Relaxed surfaces of PdSn3S3Pt2 (Pca21)

Miller indices refer to the conventional cell with roughly a = 6.1 Å, b = 18.5 Å, c = 6.1 Å. A slab's termination, or an adsorbate's site, needn't be the most stable one. Unless it was free, the lattice is the bulk crystal's, which may come from another functional.

A (010) slab (4 Pd, 8 Pt, 12 S and 12 Sn atoms), relaxed in r2SCAN+rVV10:
36
Lattice="6.1188 0 0 0 6.1451 0 0 0 31.1385" pbc="T T F"
S 5.22 0.777 7.188
S 2.16 2.296 7.188
Pd 3.031 0.129 7.875
Pd 6.091 2.944 7.875
Sn 3.693 3.785 8.498
Sn 0.634 5.433 8.498
Sn 3.824 0.73 10.269
Sn 0.765 2.342 10.269
Pt 3.108 3.149 11.021
Pt 0.048 6.068 11.021
S 5.405 3.821 11.689
S 2.346 5.397 11.689
S 5.394 0.742 13.292
S 2.334 2.33 13.292
Pt 3.078 0.047 13.94
Pt 0.018 3.026 13.94
Sn 3.771 3.79 14.748
Sn 0.712 5.428 14.748
Sn 3.771 0.717 16.39
Sn 0.712 2.356 16.39
Pt 3.078 3.119 17.198
Pt 0.018 6.098 17.198
S 5.394 3.815 17.847
S 2.334 5.403 17.847
S 5.405 0.748 19.449
S 2.346 2.324 19.449
Pt 3.108 0.077 20.117
Pt 0.048 2.996 20.117
Sn 3.824 3.803 20.869
Sn 0.765 5.415 20.869
Sn 3.693 0.712 22.641
Sn 0.634 2.361 22.641
Pd 3.031 3.201 23.263
Pd 6.091 6.016 23.263
S 5.22 3.849 23.951
S 2.16 5.369 23.951

A (010) slab with CO added as an adsorbate (1 C, 1 O, 4 Pd, 8 Pt, 12 S and 12 Sn atoms), relaxed in r2SCAN+rVV10 with the first 18 atoms held:
38
Lattice="6.1188 0 0 0 6.1451 0 0 0 31.1385" pbc="T T F"
S 5.22 0.777 5.938
S 2.16 2.296 5.938
Pd 3.031 0.129 6.625
Pd 6.091 2.944 6.625
Sn 3.693 3.785 7.248
Sn 0.634 5.433 7.248
Sn 3.824 0.73 9.019
Sn 0.765 2.342 9.019
Pt 3.108 3.149 9.771
Pt 0.048 6.068 9.771
S 5.405 3.821 10.439
S 2.346 5.397 10.439
S 5.394 0.742 12.042
S 2.334 2.33 12.042
Pt 3.078 0.047 12.69
Pt 0.018 3.026 12.69
Sn 3.771 3.79 13.498
Sn 0.712 5.428 13.498
Sn 3.771 0.718 15.14
Sn 0.713 2.353 15.137
Pt 3.078 3.123 15.948
Pt 0.019 6.1 15.945
S 5.4 3.817 16.596
S 2.33 5.411 16.604
S 5.398 0.746 18.183
S 2.331 2.323 18.191
Pt 0.05 3.018 18.85
Pt 3.079 0.065 18.854
Sn 3.816 3.809 19.572
Sn 0.712 5.455 19.692
Sn 3.681 0.727 21.35
Sn 0.684 2.42 21.347
Pd 3.08 3.223 21.99
Pd 6.113 6.12 22.164
S 5.271 3.838 22.682
S 2.282 5.385 22.769
C 5.695 0.639 23.997
O 5.488 0.934 25.07

A (010) slab (4 Pd, 8 Pt, 12 S and 12 Sn atoms), relaxed in HSE06+D4 with the first 18 atoms held:
36
Lattice="6.1188 0 0 0 6.1451 0 0 0 31.1385" pbc="T T F"
S 5.22 0.777 5.938
S 2.16 2.296 5.938
Pd 3.031 0.129 6.625
Pd 6.091 2.944 6.625
Sn 3.693 3.785 7.248
Sn 0.634 5.433 7.248
Sn 3.824 0.73 9.019
Sn 0.765 2.342 9.019
Pt 3.108 3.149 9.771
Pt 0.048 6.068 9.771
S 5.405 3.821 10.439
S 2.346 5.397 10.439
S 5.394 0.742 12.042
S 2.334 2.33 12.042
Pt 3.078 0.047 12.69
Pt 0.018 3.026 12.69
Sn 3.771 3.79 13.498
Sn 0.712 5.428 13.498
Sn 3.769 0.726 15.116
Sn 0.709 2.347 15.116
Pt 3.067 3.121 15.928
Pt 0.008 6.096 15.928
S 5.38 3.818 16.526
S 2.321 5.4 16.526
S 5.398 0.748 18.146
S 2.338 2.324 18.146
Pt 3.096 0.088 18.754
Pt 0.036 2.984 18.754
Sn 3.832 3.824 19.516
Sn 0.773 5.394 19.516
Sn 3.624 0.73 21.263
Sn 0.565 2.343 21.263
Pd 2.943 3.194 21.88
Pd 6.003 6.024 21.88
S 5.117 3.871 22.475
S 2.057 5.347 22.475

A (010) slab with CO added as an adsorbate (1 C, 1 O, 4 Pd, 8 Pt, 12 S and 12 Sn atoms), relaxed in HSE06+D4 with the first 18 atoms held:
38
Lattice="6.1188 0 0 0 6.1451 0 0 0 31.1385" pbc="T T F"
S 5.22 0.777 5.938
S 2.16 2.296 5.938
Pd 3.031 0.129 6.625
Pd 6.091 2.944 6.625
Sn 3.693 3.785 7.248
Sn 0.634 5.433 7.248
Sn 3.824 0.73 9.019
Sn 0.765 2.342 9.019
Pt 3.108 3.149 9.771
Pt 0.048 6.068 9.771
S 5.405 3.821 10.439
S 2.346 5.397 10.439
S 5.394 0.742 12.042
S 2.334 2.33 12.042
Pt 3.078 0.047 12.69
Pt 0.018 3.026 12.69
Sn 3.771 3.79 13.498
Sn 0.712 5.428 13.498
Sn 3.764 0.725 15.118
Sn 0.707 2.346 15.114
Pt 3.065 3.124 15.93
Pt 0.005 6.098 15.924
S 5.383 3.821 16.531
S 2.314 5.407 16.542
S 5.377 0.749 18.122
S 2.314 2.32 18.138
Pt 0.031 3.01 18.745
Pt 3.06 0.068 18.752
Sn 3.812 3.82 19.476
Sn 0.7 5.442 19.594
Sn 3.64 0.73 21.234
Sn 0.642 2.398 21.226
Pd 3.022 3.213 21.876
Pd 6.066 6.108 22.039
S 5.208 3.844 22.492
S 2.222 5.375 22.604
C 5.636 0.633 23.871
O 5.413 0.941 24.929
